Relaxed surfaces of Pt2Si3 (P-4m2)

Miller indices refer to the conventional cell with roughly a = 4.0 Å, c = 5.6 Å. A slab's termination, or an adsorbate's site, needn't be the most stable one. Unless it was free, the lattice is the bulk crystal's, which may come from another functional.

A (001) slab with Pt2Si2 beyond the crystal's formula (Pt4Si5), relaxed in r2SCAN:
9
Lattice="3.9244 0 0 0 3.9244 0 0 0 22.8787" pbc="T T F"
Si 1.962 0 7.146
Pt 0 0 8.516
Pt 1.962 1.962 8.579
Si 0 1.962 10.046
Si 0 0 11.439
Si 1.962 0 12.833
Pt 1.962 1.962 14.3
Pt 0 0 14.363
Si 0 1.962 15.732
